Relaxed crystal structures

CeCl2F (C2/c), relaxed in r2SCAN:
{"group": "C2/c", "cell": {"a": 9.216, "b": 6.067, "c": 7.124, "beta": 109.82}, "sites": [["Ce", "4e", 0, 0.2326, 0.25], ["Cl", "8f", 0.19, 0.4712, 0.6069], ["F", "4a", 0, 0, 0]]}

CeHfF7 (P21), relaxed in r2SCAN:
{"group": "P2_1", "cell": {"a": 6.278, "b": 5.879, "c": 8.476, "beta": 102.58}, "sites": [["Ce", "2a", 0.1588, 0.25, 0.1874], ["Hf", "2a", 0.3104, 0.2407, 0.7235], ["F", "2a", 0.2633, 0.2482, 0.483], ["F", "2a", 0.3562, 0.2336, 0.9647], ["F", "2a", 0.0694, 0.4668, 0.7106], ["F", "2a", 0.1037, -0.0224, 0.7102], ["F", "2a", 0.5455, 0.4784, 0.744], ["F", "2a", 0.5455, 0.0078, 0.7293], ["F", "2a", 0.9389, 0.0704, 0.9745]]}

LaCl2F (C2/c), no spin, relaxed in r2SCAN:
{"group": "C2/c", "cell": {"a": 9.296, "b": 6.118, "c": 7.201, "beta": 109.78}, "sites": [["La", "4e", 0, 0.2336, 0.25], ["Cl", "8f", 0.1903, 0.4715, 0.6071], ["F", "4a", 0, 0, 0]]}

Ce2NCl3 (Ibam), relaxed in r2SCAN:
{"group": "Ibam", "cell": {"a": 13.712, "b": 6.882, "c": 6.096}, "sites": [["Ce", "8j", 0.0936, 0.1757, 0], ["N", "4a", 0, 0, 0.25], ["Cl", "4b", 0.5, 0, 0.25], ["Cl", "8j", 0.3025, 0.3144, 0]]}

CeOF2 (P63/mmc), relaxed in r2SCAN:
{"group": "P6_3/mmc", "cell": {"a": 3.89, "c": 7.338}, "sites": [["Ce", "2c", "1/3", "2/3", 0.25], ["O", "2b", 0, 0, 0.25], ["F", "4f", "1/3", "2/3", 0.5763]]}

LuF3 (Pnma), no spin, relaxed in r2SCAN:
{"group": "Pnma", "cell": {"a": 6.086, "b": 6.751, "c": 4.514}, "sites": [["Lu", "4c", 0.3673, 0.25, 0.0477], ["F", "4c", 0.5294, 0.25, 0.6133], ["F", "8d", 0.1646, 0.0626, 0.3593]]}

CeOF2 (Pna21), relaxed in r2SCAN:
{"group": "Pna2_1", "cell": {"a": 6.344, "b": 4.666, "c": 7.066}, "sites": [["Ce", "4a", 0.3801, 0.0715, 0.25], ["F", "4a", 0.5284, 0.6053, 0.272], ["O", "4a", 0.152, 0.3599, 0.0898], ["F", "4a", 0.1726, 0.3509, 0.458]]}

CeOF2 (P21/c), relaxed in r2SCAN:
{"group": "P2_1/n", "cell": {"a": 4.597, "b": 6.521, "c": 6.84, "beta": 93.45}, "sites": [["Ce", "4e", 0.0671, 0.3732, 0.229], ["F", "4e", 0.592, 0.5238, 0.2591], ["O", "4e", 0.371, 0.1605, 0.4329], ["F", "4e", 0.3813, 0.1644, 0.0552]]}

CeOF2 (P212121), relaxed in r2SCAN:
{"group": "P2_12_12_1", "cell": {"a": 6.522, "b": 6.795, "c": 4.572}, "sites": [["Ce", "4a", 0.3716, 0.2204, 0.3206], ["F", "4a", 0.523, 0.2418, 0.8368], ["O", "4a", 0.1528, 0.0754, 0.6372], ["F", "4a", 0.1764, 0.4561, 0.6043]]}

CeOF2 (P21/c), no spin, relaxed in r2SCAN:
{"group": "P2_1/c", "cell": {"a": 6.843, "b": 4.572, "c": 6.531, "beta": 90.48}, "sites": [["Ce", "4e", 0.2289, 0.0703, 0.3722], ["F", "4e", 0.2557, 0.5887, 0.5235], ["O", "4e", 0.0674, 0.3741, 0.1603], ["F", "4e", 0.4462, 0.3729, 0.1649]]}

CeCdF6 (Pmn21), relaxed in r2SCAN:
{"group": "Pmn2_1", "cell": {"a": 6.998, "b": 6.232, "c": 4.68}, "sites": [["Ce", "2a", 0, 0.1229, 0.055], ["Cd", "2a", 0, 0.6106, 0.4684], ["F", "2a", 0, 0.2618, 0.6137], ["F", "2a", 0, 0.8039, 0.8759], ["F", "4b", 0.1872, 0.9152, 0.3579], ["F", "4b", 0.1835, 0.4099, 0.1458]]}

CeCdF6 (P21/m), no spin, relaxed in r2SCAN:
{"group": "P2_1/m", "cell": {"a": 6.246, "b": 6.997, "c": 4.668, "beta": 89.1}, "sites": [["Ce", "2e", 0.3596, 0.25, 0.0547], ["Cd", "2e", 0.864, 0.25, 0.4642], ["F", "2e", 0.5137, 0.25, 0.6157], ["F", "2e", 0.0448, 0.25, 0.8761], ["F", "4f", 0.1683, 0.0636, 0.3516], ["F", "4f", 0.6595, 0.0658, 0.1406]]}

CeCdF6 (P21/m), relaxed in r2SCAN:
{"group": "P2_1/m", "cell": {"a": 6.246, "b": 6.997, "c": 4.668, "beta": 89.1}, "sites": [["Ce", "2e", 0.3596, 0.25, 0.0547], ["Cd", "2e", 0.864, 0.25, 0.4641], ["F", "2e", 0.5137, 0.25, 0.6157], ["F", "2e", 0.0448, 0.25, 0.8761], ["F", "4f", 0.1683, 0.0636, 0.3517], ["F", "4f", 0.6596, 0.0658, 0.1406]]}

CeHgF6 (P21/m), no spin, relaxed in r2SCAN:
{"group": "P2_1/m", "cell": {"a": 6.42, "b": 7.061, "c": 4.631, "beta": 88.62}, "sites": [["Ce", "2e", 0.3619, 0.25, 0.0576], ["Hg", "2e", 0.863, 0.25, 0.4622], ["F", "2e", 0.5036, 0.25, 0.6072], ["F", "2e", 0.0543, 0.25, 0.8809], ["F", "4f", 0.1734, 0.0634, 0.3554], ["F", "4f", 0.6547, 0.066, 0.1325]]}

SrCeF6 (P21/m), no spin, relaxed in r2SCAN:
{"group": "P2_1/m", "cell": {"a": 6.69, "b": 7.205, "c": 4.6, "beta": 86.67}, "sites": [["Ce", "2e", 0.3668, 0.25, 0.0625], ["Sr", "2e", 0.866, 0.25, 0.4482], ["F", "2e", 0.496, 0.25, 0.6065], ["F", "2e", 0.0613, 0.25, 0.9067], ["F", "4f", 0.184, 0.0662, 0.3625], ["F", "4f", 0.6466, 0.0675, 0.1217]]}

CeHgF6 (Pmn21), relaxed in r2SCAN:
{"group": "Pmn2_1", "cell": {"a": 7.063, "b": 6.464, "c": 4.579}, "sites": [["Ce", "2a", 0, 0.1174, 0.058], ["Hg", "2a", 0, 0.607, 0.4618], ["F", "2a", 0, 0.2471, 0.5986], ["F", "2a", 0, 0.8055, 0.8808], ["F", "4b", 0.1904, 0.9198, 0.3597], ["F", "4b", 0.1807, 0.4029, 0.1301]]}

CeCdF6 (P21/m), relaxed in r2SCAN+U:
{"group": "P2_1/m", "cell": {"a": 6.256, "b": 6.996, "c": 4.654, "beta": 89.15}, "sites": [["Ce", "2e", 0.3597, 0.25, 0.056], ["Cd", "2e", 0.8641, 0.25, 0.4642], ["F", "2e", 0.513, 0.25, 0.6137], ["F", "2e", 0.045, 0.25, 0.8772], ["F", "4f", 0.1682, 0.0635, 0.3527], ["F", "4f", 0.6596, 0.0657, 0.1394]]}
